Relaxed structures: Fm-3m Al(100) on Fd-3m C(100)

4 cells of Al(100) on 5 of C(100), with [01-1] along [01-3]; the film is strained by +0.0% and +0.0% in the plane and +0.1% along its normal. The learned potential PET-MAD placed the film on the substrate, for up to three pairs of terminations. DFT then relaxed up to 6 Å on each side of the interface, with the rest of the substrate held and the rest of the film rigid, and the same atoms of each slab alone.

The strained slab of Fm-3m Al(100) alone (Al24), relaxed in r2SCAN+rVV10:
24
Lattice="2.5165 5.0329 0 -5.0329 2.5165 0 0 0 24" pbc="T T F"
Al 0.644 1.869 6.854
Al -1.873 3.128 6.854
Al 1.902 4.386 6.854
Al -0.614 5.644 6.854
Al -1.244 1.24 8.882
Al -3.76 2.499 8.882
Al 0.015 3.757 8.882
Al -2.502 5.015 8.882
Al 0.644 1.869 10.948
Al -1.873 3.127 10.948
Al 1.902 4.386 10.948
Al -0.615 5.644 10.948
Al -1.244 1.24 13.01
Al -3.76 2.498 13.01
Al 0.014 3.756 13.01
Al -2.502 5.015 13.01
Al 0.643 1.869 15.023
Al -1.874 3.128 15.023
Al 1.901 4.386 15.023
Al -0.615 5.644 15.023
Al -1.243 1.238 17.052
Al -3.76 2.497 17.052
Al 0.015 3.755 17.052
Al -2.502 5.013 17.052
